Relaxed structures from a DFT study of these cases:
- dichlorobis(cyclopentadienyl)hafnium adsorbed on a full inhibitor layer of acetic acid (bound by AcOH → C2H3O2* + ½ H2; 6.7 per nm²) on bare Cu(111)
- the reaction [C2H3O2]* + HfCp2Cl2 → Cl* + [C2H3O2]Hf(C5H5)2Cl* (HfCp2Cl2 = dichlorobis(cyclopentadienyl)hafnium) at a full inhibitor layer of acetic acid (bound by AcOH → C2H3O2* + ½ H2; 6.7 per nm²) on bare Cu(111)
- dichlorobis(cyclopentadienyl)hafnium adsorbed on a full inhibitor layer of acetic acid (bound by AcOH → C2H3O2* + ½ H2; 6.7 per nm²), less one molecule per cell, on bare Cu(111)
- the reaction [C2H3O2]* + HfCp2Cl2 → Cl* + [C2H3O2]Hf(C5H5)2Cl* (HfCp2Cl2 = dichlorobis(cyclopentadienyl)hafnium) at a full inhibitor layer of acetic acid (bound by AcOH → C2H3O2* + ½ H2; 6.7 per nm²), less one molecule per cell, on bare Cu(111)
- the reaction HfCp2Cl2 → Hf(C5H5)2Cl* + Cl* (HfCp2Cl2 = dichlorobis(cyclopentadienyl)hafnium) at a full inhibitor layer of acetic acid (bound by AcOH → C2H3O2* + ½ H2; 6.7 per nm²), less one molecule per cell, on bare Cu(111)

They can include metastable forms and reference structures, such as a clean host or a free molecule. Learned potentials proposed many of the starting structures, and made any amorphous part.

A slab (C30Cl2Cu108H40HfO20), relaxed in r2SCAN+rVV10 with the first 54 atoms held:
201
Lattice="13.0813 0 0 -6.5407 11.3288 0 0 0 30" pbc="T T F"
Cu 2.907 0 6
Cu 7.267 0 6
Cu 11.628 0 6
Cu 0.727 1.259 6
Cu 5.087 1.259 6
Cu 9.448 1.259 6
Cu -1.454 2.518 6
Cu 2.907 2.518 6
Cu 7.267 2.518 6
Cu 0.727 3.776 6
Cu 5.087 3.776 6
Cu 9.448 3.776 6
Cu -1.454 5.035 6
Cu 2.907 5.035 6
Cu 7.267 5.035 6
Cu -3.634 6.294 6
Cu 0.727 6.294 6
Cu 5.087 6.294 6
Cu -1.454 7.553 6
Cu 2.907 7.553 6
Cu 7.267 7.553 6
Cu -3.634 8.811 6
Cu 0.727 8.811 6
Cu 5.087 8.811 6
Cu -5.814 10.07 6
Cu -1.453 10.07 6
Cu 2.907 10.07 6
Cu 1.454 0 8.056
Cu 5.814 0 8.056
Cu 10.174 0 8.056
Cu -0.727 1.259 8.056
Cu 3.634 1.259 8.056
Cu 7.994 1.259 8.056
Cu 1.454 2.518 8.056
Cu 5.814 2.518 8.056
Cu 10.174 2.518 8.056
Cu -0.727 3.776 8.056
Cu 3.634 3.776 8.056
Cu 7.994 3.776 8.056
Cu -2.907 5.035 8.056
Cu 1.454 5.035 8.056
Cu 5.814 5.035 8.056
Cu -0.727 6.294 8.056
Cu 3.634 6.294 8.056
Cu 7.994 6.294 8.056
Cu -2.907 7.553 8.056
Cu 1.454 7.553 8.056
Cu 5.814 7.553 8.056
Cu -5.087 8.811 8.056
Cu -0.727 8.811 8.056
Cu 3.634 8.811 8.056
Cu -2.907 10.07 8.056
Cu 1.454 10.07 8.056
Cu 5.814 10.07 8.056
Cu 2.177 1.24 10.14
Cu 6.52 1.22 10.064
Cu 10.913 1.253 10.124
Cu 4.365 2.491 10.128
Cu 8.74 2.524 10.066
Cu 2.166 3.742 10.076
Cu 6.533 3.754 10.076
Cu 10.903 3.756 10.125
Cu 0.001 5.033 10.131
Cu 4.347 5.017 10.091
Cu 8.695 5.022 10.106
Cu -2.19 6.265 10.072
Cu 2.153 6.291 10.065
Cu 6.519 6.29 10.122
Cu -0.001 7.512 10.082
Cu 4.342 7.543 10.12
Cu 8.7 7.547 10.102
Cu -2.207 8.807 10.117
Cu 2.18 8.809 10.08
Cu -0.011 10.014 10.087
Cu 4.361 10.074 10.141
Cu -2.202 11.302 10.14
Cu 2.184 11.319 10.08
Cu 0.008 2.51 10.16
Cu 6.538 8.795 10.152
Cu -4.384 10.047 10.176
Cu 6.544 11.314 10.18
Cu 7.277 2.447 12.009
Cu 2.876 5.066 12.004
Cu -1.453 7.476 12.041
Cu 0.708 11.249 12.037
Cu 9.439 1.282 12.078
Cu 2.968 2.52 12.133
Cu 0.721 3.832 12.148
Cu 5.133 3.753 12.121
Cu 7.258 4.987 12.122
Cu -3.603 6.256 12.101
Cu 5.007 6.286 12.143
Cu 2.849 7.525 12.078
Cu 0.696 8.68 12.086
Cu 5.047 8.787 12.131
Cu 2.857 10.091 12.133
Cu 11.595 0.046 12.197
Cu 5.131 1.224 12.165
Cu 0.756 1.281 12.212
Cu -1.434 2.578 12.178
Cu 9.446 3.811 12.158
Cu -1.471 5.055 12.155
Cu 7.279 7.465 12.173
Cu -3.611 8.747 12.181
Cu -1.416 9.987 12.151
Cu -3.625 11.289 12.178
Cu 7.23 10.028 12.251
O 1.783 4.721 13.673
O 1.694 7.914 13.748
O 8.375 1.61 13.799
O 6.187 4.279 13.863
O -0.897 10.214 14.033
O 2.832 0.067 14.119
O 11.308 0.314 14.138
O 5.452 1.121 14.122
O 3.249 3.073 14.058
O 4.808 6.014 14.124
O 7.669 7.104 14.103
O -3.612 8.445 14.114
O 4.99 8.79 14.059
O 2.387 10.016 14.097
O 0.999 1.36 14.166
O 11.523 2.531 14.162
O 8.99 3.713 14.174
O 6.94 9.879 14.218
H -1.265 7.458 14.37
C 2.526 4.016 14.454
C 2.135 8.863 14.508
C 8.49 2.609 14.572
C 5.597 5.161 14.588
C 1.949 0.735 14.716
C 11.357 1.41 14.74
Cu -2.356 4.538 14.68
C 8.559 7.793 14.692
C 5.9 9.369 14.713
C -0.989 11.317 14.655
O -0.593 5.137 15.204
C -1.012 7.482 15.432
H -0.323 8.299 15.619
H 6.856 2.494 15.822
C 7.94 2.452 15.946
C 2.5 4.367 15.899
C -0.462 6.174 15.869
H 3.326 7.947 15.945
C 2.39 8.51 15.937
H 2.665 5.436 16.026
H -1.933 7.683 15.981
C 5.884 5.145 16.058
C 2.073 0.812 16.214
C 11.197 1.409 16.232
H 6.961 5.253 16.203
C 8.556 7.801 16.19
C 5.696 9.446 16.201
C -0.949 11.215 16.156
H 8.188 1.46 16.32
H 1.497 4.156 16.268
H 1.623 7.857 16.342
H 3.242 3.794 16.448
H 4.795 10.027 16.38
H 10.453 0.668 16.521
H 3.027 1.283 16.453
H 5.594 4.183 16.482
H -3.944 6.938 16.533
H 2.512 9.401 16.549
H -1.711 10.502 16.474
H 0.028 10.825 16.453
H 5.429 0.85 16.632
H 10.916 2.395 16.604
H 8.289 3.234 16.614
H 5.347 5.944 16.565
H 7.551 7.676 16.578
H 5.523 8.448 16.607
H -4.078 8.723 16.562
H -4.451 11.131 16.626
H 12.148 1.112 16.677
H 1.263 1.387 16.657
H 6.542 9.912 16.7
Cl 10.079 4.849 17.017
O 0.179 6.153 17.003
H -0.257 3.406 17.509
H -0.241 8.992 17.97
H -2.381 7.361 18.22
C 0.012 3.632 18.53
H 2.238 3.59 18.528
C -0.513 8.429 18.849
Hf 0.336 6.059 19.005
Cl 2.666 6.689 19.011
C -1.641 7.58 18.976
C 1.313 3.744 19.059
H -1.978 4.032 19.415
C -0.908 3.991 19.543
C 0.222 8.363 20.049
H 1.152 8.868 20.249
C -1.598 6.991 20.256
C 1.203 4.154 20.413
H -2.322 6.294 20.648
C -0.165 4.29 20.715
C -0.433 7.459 20.918
H 2.029 4.353 21.079
H -0.576 4.59 21.667
H -0.112 7.194 21.913

A slab (C30Cl2Cu108H40HfO20), relaxed in r2SCAN+rVV10 with the first 54 atoms held:
201
Lattice="13.0813 0 0 -6.5407 11.3288 0 0 0 30" pbc="T T F"
Cu 2.907 0 6
Cu 7.267 0 6
Cu 11.628 0 6
Cu 0.727 1.259 6
Cu 5.087 1.259 6
Cu 9.448 1.259 6
Cu -1.454 2.518 6
Cu 2.907 2.518 6
Cu 7.267 2.518 6
Cu 0.727 3.776 6
Cu 5.087 3.776 6
Cu 9.448 3.776 6
Cu -1.454 5.035 6
Cu 2.907 5.035 6
Cu 7.267 5.035 6
Cu -3.634 6.294 6
Cu 0.727 6.294 6
Cu 5.087 6.294 6
Cu -1.454 7.553 6
Cu 2.907 7.553 6
Cu 7.267 7.553 6
Cu -3.634 8.811 6
Cu 0.727 8.811 6
Cu 5.087 8.811 6
Cu -5.814 10.07 6
Cu -1.453 10.07 6
Cu 2.907 10.07 6
Cu 1.454 0 8.056
Cu 5.814 0 8.056
Cu 10.174 0 8.056
Cu -0.727 1.259 8.056
Cu 3.634 1.259 8.056
Cu 7.994 1.259 8.056
Cu 1.454 2.518 8.056
Cu 5.814 2.518 8.056
Cu 10.174 2.518 8.056
Cu -0.727 3.776 8.056
Cu 3.634 3.776 8.056
Cu 7.994 3.776 8.056
Cu -2.907 5.035 8.056
Cu 1.454 5.035 8.056
Cu 5.814 5.035 8.056
Cu -0.727 6.294 8.056
Cu 3.634 6.294 8.056
Cu 7.994 6.294 8.056
Cu -2.907 7.553 8.056
Cu 1.454 7.553 8.056
Cu 5.814 7.553 8.056
Cu -5.087 8.811 8.056
Cu -0.727 8.811 8.056
Cu 3.634 8.811 8.056
Cu -2.907 10.07 8.056
Cu 1.454 10.07 8.056
Cu 5.814 10.07 8.056
Cu 2.177 1.237 10.141
Cu 6.518 1.224 10.06
Cu 10.907 1.255 10.132
Cu 4.366 2.486 10.131
Cu 8.742 2.528 10.068
Cu 2.164 3.738 10.077
Cu 6.531 3.764 10.07
Cu 10.903 3.756 10.129
Cu 0.002 5.033 10.133
Cu 4.338 5.01 10.092
Cu 8.704 5.036 10.136
Cu -2.194 6.267 10.084
Cu 2.156 6.284 10.063
Cu 6.509 6.28 10.113
Cu 0.012 7.513 10.077
Cu 4.343 7.542 10.11
Cu 8.69 7.537 10.102
Cu -2.199 8.802 10.109
Cu 2.186 8.816 10.073
Cu 6.535 8.795 10.14
Cu -0.011 10.021 10.087
Cu 4.361 10.077 10.139
Cu -2.201 11.301 10.143
Cu 2.188 11.325 10.083
Cu 0.005 2.506 10.164
Cu -4.384 10.049 10.16
Cu 6.541 11.314 10.176
Cu 7.266 2.463 11.992
Cu 2.857 5.053 12.013
Cu -1.398 7.476 12.031
Cu 0.71 11.273 12.033
Cu 9.421 1.294 12.099
Cu 2.969 2.503 12.133
Cu 5.127 3.745 12.122
Cu 0.716 3.815 12.148
Cu -1.467 5.043 12.15
Cu 7.248 4.99 12.136
Cu 4.979 6.272 12.135
Cu 2.849 7.525 12.058
Cu 0.717 8.716 12.079
Cu -3.629 8.766 12.134
Cu 5.037 8.787 12.12
Cu 2.858 10.103 12.141
Cu 11.597 0.04 12.193
Cu 5.135 1.211 12.177
Cu 0.759 1.264 12.216
Cu -1.438 2.568 12.187
Cu 9.439 3.82 12.171
Cu -3.587 6.289 12.162
Cu 7.22 7.449 12.152
Cu -1.417 9.976 12.158
Cu 7.235 10.008 12.235
Cu -3.623 11.271 12.182
O 1.771 4.685 13.686
O 1.762 7.898 13.725
O 8.512 1.544 13.892
O 6.121 4.272 13.882
O -3.569 7.702 13.875
O 5.002 8.783 14.046
O 11.356 0.279 14.135
O 5.486 1.057 14.128
O 3.235 3.032 14.061
O 4.7 5.979 14.108
O 2.417 10.001 14.117
O -1.004 10.14 14.07
O -3.715 11.316 14.135
O 1.015 1.313 14.171
O 11.514 2.501 14.168
O 8.948 3.714 14.167
O 7.401 7.061 14.162
O 6.982 9.819 14.2
C 2.503 3.965 14.464
H -0.362 7.649 14.471
C 2.178 8.841 14.508
C 8.503 2.59 14.598
C 5.499 5.144 14.591
C 8.478 7.506 14.615
C 1.947 0.671 14.727
C 11.357 1.375 14.738
Cu -2.392 4.515 14.671
C 5.929 9.334 14.697
C -1.012 11.253 14.675
O -0.629 5.087 15.209
H -1.945 7.452 15.17
C -0.884 7.448 15.411
H 6.796 2.517 15.751
C 7.871 2.495 15.943
C 2.452 4.284 15.916
C -0.455 6.111 15.886
C 2.399 8.464 15.936
H 3.314 7.867 15.957
C 5.761 5.145 16.067
H 2.604 5.351 16.07
C -4.442 7.818 16.064
H -0.651 8.243 16.113
C 2.063 0.751 16.225
C 11.143 1.364 16.224
H 6.83 5.298 16.229
H -3.997 8.81 16.156
C 5.735 9.402 16.187
C -0.929 11.177 16.177
H 1.445 4.055 16.264
H 1.598 7.835 16.315
H 8.108 1.531 16.389
H 4.819 9.956 16.377
H 0.061 10.8 16.448
H 10.377 0.628 16.47
H 3.011 1.235 16.467
H 3.19 3.706 16.464
H 5.506 4.173 16.491
H -3.768 7.071 16.493
H -1.671 10.466 16.54
H 5.461 0.82 16.639
H 10.859 2.35 16.594
H 8.17 3.318 16.584
H 5.184 5.924 16.561
H 7.693 7.765 16.59
H 5.596 8.396 16.584
H 2.535 9.344 16.562
H -4.45 11.074 16.645
H 12.07 1.05 16.707
H 1.245 1.318 16.663
H 6.571 9.888 16.682
Cl 10.029 4.877 16.996
O 0.169 6.045 17.026
H -0.268 3.313 17.477
H -2.155 7.597 17.945
H 0.13 9.005 18.246
C -0.038 3.524 18.51
H 2.186 3.489 18.589
C -1.546 7.656 18.833
Hf 0.273 5.945 19.026
C -0.347 8.389 18.993
C 1.242 3.633 19.088
Cl 2.606 6.564 19.074
H -2.062 3.906 19.327
C -0.996 3.866 19.494
C -1.777 6.93 20.02
H -2.611 6.268 20.195
C 0.153 8.133 20.289
C 1.08 4.026 20.443
C -0.299 4.152 20.695
H 1.071 8.522 20.699
C -0.721 7.226 20.925
H 1.881 4.215 21.142
H -0.75 4.432 21.634
H -0.611 6.844 21.928

A slab (C28Cl2Cu108H37HfO18), relaxed in r2SCAN+rVV10 with the first 54 atoms held:
194
Lattice="13.0813 0 0 -6.5407 11.3288 0 0 0 30" pbc="T T F"
Cu 2.907 0 6
Cu 7.267 0 6
Cu 11.628 0 6
Cu 0.727 1.259 6
Cu 5.087 1.259 6
Cu 9.448 1.259 6
Cu -1.454 2.518 6
Cu 2.907 2.518 6
Cu 7.267 2.518 6
Cu 0.727 3.776 6
Cu 5.087 3.776 6
Cu 9.448 3.776 6
Cu -1.454 5.035 6
Cu 2.907 5.035 6
Cu 7.267 5.035 6
Cu -3.634 6.294 6
Cu 0.727 6.294 6
Cu 5.087 6.294 6
Cu -1.454 7.553 6
Cu 2.907 7.553 6
Cu 7.267 7.553 6
Cu -3.634 8.811 6
Cu 0.727 8.811 6
Cu 5.087 8.811 6
Cu -5.814 10.07 6
Cu -1.453 10.07 6
Cu 2.907 10.07 6
Cu 1.454 0 8.056
Cu 5.814 0 8.056
Cu 10.174 0 8.056
Cu -0.727 1.259 8.056
Cu 3.634 1.259 8.056
Cu 7.994 1.259 8.056
Cu 1.454 2.518 8.056
Cu 5.814 2.518 8.056
Cu 10.174 2.518 8.056
Cu -0.727 3.776 8.056
Cu 3.634 3.776 8.056
Cu 7.994 3.776 8.056
Cu -2.907 5.035 8.056
Cu 1.454 5.035 8.056
Cu 5.814 5.035 8.056
Cu -0.727 6.294 8.056
Cu 3.634 6.294 8.056
Cu 7.994 6.294 8.056
Cu -2.907 7.553 8.056
Cu 1.454 7.553 8.056
Cu 5.814 7.553 8.056
Cu -5.087 8.811 8.056
Cu -0.727 8.811 8.056
Cu 3.634 8.811 8.056
Cu -2.907 10.07 8.056
Cu 1.454 10.07 8.056
Cu 5.814 10.07 8.056
Cu 8.7 0.008 10.11
Cu 6.528 1.24 10.06
Cu 10.886 1.222 10.135
Cu 2.155 1.266 10.089
Cu 0.01 2.506 10.134
Cu 8.737 2.5 10.079
Cu 6.505 3.765 10.058
Cu 10.889 3.762 10.092
Cu 0.025 5.025 10.135
Cu 4.329 5.016 10.139
Cu 8.721 5.018 10.084
Cu -2.187 6.287 10.1
Cu 6.517 6.28 10.078
Cu -4.353 7.542 10.085
Cu 4.338 7.526 10.128
Cu -2.185 8.794 10.141
Cu 2.163 8.777 10.093
Cu 6.545 8.776 10.08
Cu -4.387 10.047 10.083
Cu -0.008 10.042 10.13
Cu 4.362 10.052 10.084
Cu -2.173 11.309 10.078
Cu 6.519 11.324 10.128
Cu 4.341 2.506 10.151
Cu 2.174 3.752 10.161
Cu 2.165 6.28 10.183
Cu -0.001 7.541 10.161
Cu 7.272 2.522 11.991
Cu 7.253 4.978 12.036
Cu 2.902 10.084 12.028
Cu -3.638 11.305 12.003
Cu 7.272 0.027 12.127
Cu 5.118 1.231 12.111
Cu 11.611 2.507 12.092
Cu 9.469 3.767 12.143
Cu -1.475 4.996 12.084
Cu 5.102 6.268 12.146
Cu 9.443 6.262 12.115
Cu 7.287 7.47 12.085
Cu -3.673 8.842 12.142
Cu 5.097 8.788 12.07
Cu 7.251 10.041 12.106
Cu 11.559 0.011 12.218
Cu 0.696 1.215 12.189
Cu 9.435 1.263 12.217
Cu 2.919 2.446 12.205
Cu 0.68 3.734 12.217
Cu 5.113 3.739 12.181
Cu 2.887 4.996 12.188
Cu 0.688 6.293 12.245
Cu -1.498 7.506 12.161
Cu 2.92 7.565 12.195
Cu 0.738 8.841 12.183
Cu -1.494 10.037 12.163
O 6.226 9.202 13.734
O 8.358 6.758 13.815
O 6.216 0.793 13.856
O 8.676 3.677 13.954
O 1.105 0.698 14.082
O 3.101 1.728 14.091
O 5.488 3.926 14.114
O 2.767 4.856 14.122
O 5.385 6.172 14.076
O -1.621 7.244 14.107
O 3.108 8.134 14.096
O -3.986 8.845 14.127
O 1.225 9.358 14.08
O -1.537 10.265 14.145
O 9.14 1.494 14.197
O 0.834 3.715 14.177
O 0.509 6.568 14.212
O 4.94 10.957 14.236
C 2.203 1.011 14.624
C 8.672 2.589 14.608
C -4.348 7.734 14.563
C 2.255 8.882 14.646
C 5.644 9.986 14.576
C -0.876 11.226 14.591
C 1.801 4.318 14.726
C 5.423 5.061 14.669
C -0.545 7.02 14.733
H 6.923 2.68 15.731
H -3.597 10.776 15.796
C 7.993 2.64 15.942
C 2.489 0.426 15.979
C 8.709 7.471 16.037
C 5.873 9.628 16.01
H 2.956 10.296 16.036
C 5.852 0.031 16.073
H 10.453 1.332 16.126
H -0.127 2.184 16.106
H 5.582 8.585 16.146
C 2.507 9.299 16.07
C 1.813 4.369 16.225
C 5.432 5.099 16.175
H -3.764 6.584 16.23
C -0.517 7.403 16.186
H -0.434 8.492 16.204
H 6.945 9.696 16.201
H 7.684 7.247 16.338
H 0.374 11.247 16.285
H 5.553 1.029 16.391
Cl -2.141 4.482 16.449
H 1.568 0.282 16.537
H 3.188 1.046 16.535
H 8.219 1.76 16.538
H 8.28 3.551 16.461
H 6.469 5.179 16.51
H 4.885 5.973 16.525
H 2.222 3.429 16.607
H 5.004 4.187 16.585
H 0.799 4.474 16.602
H 2.437 5.187 16.578
H -3.991 8.322 16.597
H 3.197 8.614 16.557
H 1.575 9.357 16.626
H -1.26 10.604 16.607
H 0.331 6.959 16.703
H -1.448 7.127 16.674
H 5.331 10.278 16.69
C 11.107 1.33 16.986
C -0.624 1.76 16.968
H 8.592 5.069 18.171
C 10.81 0.873 18.286
C -0.088 1.563 18.255
Hf -1.866 3.314 18.516
H 9.865 0.468 18.617
H 0.906 1.828 18.577
H 8.182 2.491 18.784
C 9.049 4.53 18.985
C 11.973 1.036 19.087
C 8.852 3.165 19.293
Cl 0.07 4.486 19.342
C 9.999 5.051 19.884
H -2.672 6.049 19.87
H 12.075 0.779 20.131
C 9.66 2.854 20.418
C 10.371 4.015 20.777
H 9.726 1.893 20.904
H -1.974 4.094 21.562

A slab (C28Cl2Cu108H37HfO18), relaxed in r2SCAN+rVV10 with the first 54 atoms held:
194
Lattice="13.0813 0 0 -6.5407 11.3288 0 0 0 30" pbc="T T F"
Cu 2.907 0 6
Cu 7.267 0 6
Cu 11.628 0 6
Cu 0.727 1.259 6
Cu 5.087 1.259 6
Cu 9.448 1.259 6
Cu -1.454 2.518 6
Cu 2.907 2.518 6
Cu 7.267 2.518 6
Cu 0.727 3.776 6
Cu 5.087 3.776 6
Cu 9.448 3.776 6
Cu -1.454 5.035 6
Cu 2.907 5.035 6
Cu 7.267 5.035 6
Cu -3.634 6.294 6
Cu 0.727 6.294 6
Cu 5.087 6.294 6
Cu -1.454 7.553 6
Cu 2.907 7.553 6
Cu 7.267 7.553 6
Cu -3.634 8.811 6
Cu 0.727 8.811 6
Cu 5.087 8.811 6
Cu -5.814 10.07 6
Cu -1.453 10.07 6
Cu 2.907 10.07 6
Cu 1.454 0 8.056
Cu 5.814 0 8.056
Cu 10.174 0 8.056
Cu -0.727 1.259 8.056
Cu 3.634 1.259 8.056
Cu 7.994 1.259 8.056
Cu 1.454 2.518 8.056
Cu 5.814 2.518 8.056
Cu 10.174 2.518 8.056
Cu -0.727 3.776 8.056
Cu 3.634 3.776 8.056
Cu 7.994 3.776 8.056
Cu -2.907 5.035 8.056
Cu 1.454 5.035 8.056
Cu 5.814 5.035 8.056
Cu -0.727 6.294 8.056
Cu 3.634 6.294 8.056
Cu 7.994 6.294 8.056
Cu -2.907 7.553 8.056
Cu 1.454 7.553 8.056
Cu 5.814 7.553 8.056
Cu -5.087 8.811 8.056
Cu -0.727 8.811 8.056
Cu 3.634 8.811 8.056
Cu -2.907 10.07 8.056
Cu 1.454 10.07 8.056
Cu 5.814 10.07 8.056
Cu 8.707 -0.001 10.122
Cu 10.887 1.225 10.135
Cu 2.153 1.256 10.093
Cu 6.531 1.256 10.067
Cu 0.012 2.5 10.128
Cu 4.335 2.5 10.148
Cu 8.736 2.491 10.07
Cu -2.174 3.781 10.119
Cu 6.502 3.765 10.063
Cu 0.009 5.022 10.148
Cu 4.327 5.01 10.142
Cu 8.707 5.01 10.068
Cu -2.192 6.269 10.081
Cu 6.516 6.278 10.075
Cu -4.355 7.55 10.072
Cu 0.008 7.537 10.113
Cu 4.351 7.521 10.12
Cu -2.192 8.802 10.12
Cu 2.181 8.776 10.09
Cu 6.54 8.785 10.07
Cu -4.387 10.044 10.098
Cu -0.006 10.052 10.107
Cu 4.342 10.054 10.11
Cu -2.172 11.312 10.08
Cu 6.514 11.321 10.128
Cu 2.17 3.748 10.161
Cu 2.174 6.271 10.163
Cu 7.276 2.54 12.015
Cu 7.236 5.001 12.041
Cu -3.626 11.29 12.016
Cu 7.248 0.048 12.1
Cu 5.106 1.223 12.118
Cu 11.614 2.507 12.093
Cu 9.483 3.763 12.098
Cu 9.42 6.271 12.056
Cu -1.489 7.527 12.068
Cu 7.279 7.499 12.061
Cu 0.727 8.81 12.118
Cu 5.109 8.782 12.065
Cu 7.266 10.043 12.11
Cu 2.869 10.068 12.095
Cu 0.685 1.209 12.192
Cu 9.447 1.259 12.219
Cu 2.902 2.433 12.205
Cu 0.677 3.736 12.199
Cu 5.092 3.727 12.174
Cu -1.476 5.032 12.192
Cu 2.879 4.98 12.202
Cu 0.735 6.316 12.192
Cu 5.112 6.254 12.153
Cu 2.967 7.533 12.176
Cu -3.642 8.822 12.177
Cu -1.471 10.02 12.159
Cu 5.016 11.323 12.222
O 8.345 3.537 13.755
O 8.314 6.657 13.761
O 6.322 9.208 13.754
O 6.216 0.768 13.876
O -1.689 6.292 13.909
O 1.669 9.581 13.853
O 1.029 0.746 14.115
O 3.061 1.701 14.093
O 5.339 3.862 14.126
O 2.685 4.877 14.15
O 5.397 6.109 14.088
O 9.139 1.504 14.247
O 0.722 3.788 14.163
O 0.483 6.757 14.156
O 3.134 7.914 14.151
O -3.806 8.628 14.197
O -1.374 10.144 14.164
O 4.894 10.86 14.232
C 2.152 1.002 14.631
C 8.527 2.55 14.556
C -0.695 6.726 14.589
C -4.343 7.563 14.564
C 2.387 8.811 14.59
C 5.62 9.907 14.578
C -0.793 11.159 14.608
C 1.692 4.367 14.733
C 5.322 4.996 14.679
H 6.815 2.676 15.735
H -1.247 8.361 15.749
H -3.566 10.745 15.726
C 7.893 2.712 15.901
C -0.975 7.317 15.937
C 2.466 0.359 15.955
C 8.543 7.268 16.021
H 5.408 8.404 16.026
C 5.712 9.453 16.002
H 10.315 1.181 16.113
C 2.326 9.072 16.066
C -0.613 11.308 16.091
H -0.227 1.91 16.183
C 1.656 4.429 16.234
C 5.232 5.041 16.183
H 9.049 6.327 16.249
H 7.476 7.124 16.197
H 2.736 10.068 16.247
H 8.149 3.692 16.299
H 6.756 9.503 16.313
H 0.456 11.314 16.305
H 5.52 0.94 16.406
H -1.807 6.818 16.42
H 1.284 9.074 16.385
H 1.553 0.135 16.502
H 3.132 0.984 16.547
H 4.615 5.889 16.478
H 8.201 1.927 16.586
H 2.105 3.515 16.635
H 4.815 4.114 16.571
Cl -2.226 4.254 16.631
H 0.628 4.479 16.585
H 6.232 5.181 16.598
H 2.229 5.28 16.597
H -0.088 7.273 16.566
H -4.153 8.069 16.648
H 2.89 8.327 16.622
H -1.1 10.499 16.632
H 5.097 10.051 16.666
C 10.953 1.097 16.982
C -0.76 1.464 17.012
C 10.612 0.581 18.25
C -0.255 1.163 18.291
H 8.548 4.825 18.392
H 9.645 0.202 18.545
H 0.747 1.357 18.64
Hf 11.121 2.975 18.631
H 8.063 2.239 18.895
C 11.77 0.639 19.076
C 8.997 4.239 19.177
C 8.761 2.867 19.425
Cl 0.029 4.035 19.474
H 11.84 0.315 20.103
C 9.972 4.689 20.088
H -2.671 5.674 20.117
C 9.571 2.48 20.526
C 10.32 3.602 20.929
H 9.608 1.498 20.97
H -2.021 3.625 21.713
